Computed properties of SrLaZn3In (P3m1)

SrLaZn3In was modelled from BaLaZn4 (P6/mmm; itself a constructed crystal) by replacing 25% of the Zn by In in an ordered pattern, then replacing Ba by Sr.

Method
The geometry is from PBEsol (our DFT code, 420 eV cutoff) under symmetry constraints. Values from the hybrid HSE06 (our DFT code), the machine-learned potential MACE-MPA-0 and r2SCAN (our DFT code) follow a separate relaxation.

Computing times, on virtual CPUs of a shared AMD EPYC server
Method | k-points | One run
PBEsol (our DFT code) | 9×9×5 | 33 s on 1 CPU
r2SCAN (our DFT code) | 9×9×5 | 48 s on 1 CPU
HSE06 (our DFT code) | 7×7×4 | 53 s on 4 CPUs
MACE-MPA-0 | n/a | under 1 s on 1 CPU
One run is the wall time to compute the 6-atom cell from scratch, at fixed geometry with those k-points, plus any analysis of its bands, orbitals and charges, which differs between methods.

HSE06 tends to make a metal's bands too wide and its moments too large, so a GGA is often nearer to measurement. The density of states is a broadened average over interpolated bands, and can be 20% or more from the value at the Fermi level itself.

Properties
Property | PBEsol | HSE06 | MACE-MPA-0 | r2SCAN
Formation energy (eV/atom) | −0.344 | −0.402 | −0.372 | −0.416
Volume per atom (Å³) | 24.65 | 26.26 | 25.93 | 25.61
Bulk modulus (GPa) | 45 | 41 | 36 | 45
Density of states at E_F (states/eV per atom) | 0.75 | 0.48 | n/a | 0.62
Shear modulus (GPa) | 24 | 25 | 24 | 25
Debye temperature from elasticity (K) | 228 | 234 | 229 | 233
Highest phonon at Γ (cm⁻¹) | 180 | 171 | 156 | 175

It has no band gap in PBEsol. It has none in HSE06 either. VdW-DF2 in the program VASP disagrees on the volume per atom, giving 28.30 Å³.

Stability
At 0 K, PBEsol finds no imaginary vibration at the zone centre.

Structure
The crystal is trigonal (P3m1). Its primitive cell in POSCAR format:
SrLaZn3In
1.0
4.6901 0 0
-2.345 4.0617 0
0 0 7.7647
In Zn Sr La
1 3 1 1
Direct
0.3333 0.6667 0.2798
0.6667 0.3333 0.7144
0.6667 0.3333 0.2936
0.3333 0.6667 0.7144
0 0 0.988
0 0 0.5099